Relaxed crystal structures

KYSn (Pnma), relaxed in r2SCAN:
{"group": "Pnma", "cell": {"a": 9.244, "b": 5.255, "c": 8.761}, "sites": [["K", "4c", 0.5103, 0.25, 0.6544], ["Y", "4c", 0.6427, 0.25, 0.0784], ["Sn", "4c", 0.3096, 0.25, 0.1114]]}

NaLuSn (Pnma), relaxed in r2SCAN:
{"group": "Pnma", "cell": {"a": 8.024, "b": 4.936, "c": 8.972}, "sites": [["Na", "4c", 0.5191, 0.25, 0.674], ["Lu", "4c", 0.6519, 0.25, 0.0758], ["Sn", "4c", 0.2754, 0.25, 0.1069]]}
